Relaxed crystal structures

K2Ti2O5 (C2/m), relaxed in r2SCAN:
{"group": "C2/m", "cell": {"a": 11.369, "b": 3.782, "c": 6.619, "beta": 99.8}, "sites": [["K", "4i", 0.4042, 0, 0.6511], ["Ti", "4i", 0.1476, 0, 0.9066], ["O", "2a", 0, 0, 0], ["O", "4i", 0.1255, 0, 0.6443], ["O", "4i", 0.3226, 0, 0.014]]}

SrTiO3 (R-3), relaxed in r2SCAN:
{"group": "R-3", "cell": {"a": 5.378, "c": 15.837}, "sites": [["Sr", "6c", 0, 0, 0.131], ["Ti", "6c", 0, 0, 0.3468], ["O", "18f", 0.007, 0.4199, 0.9276]]}
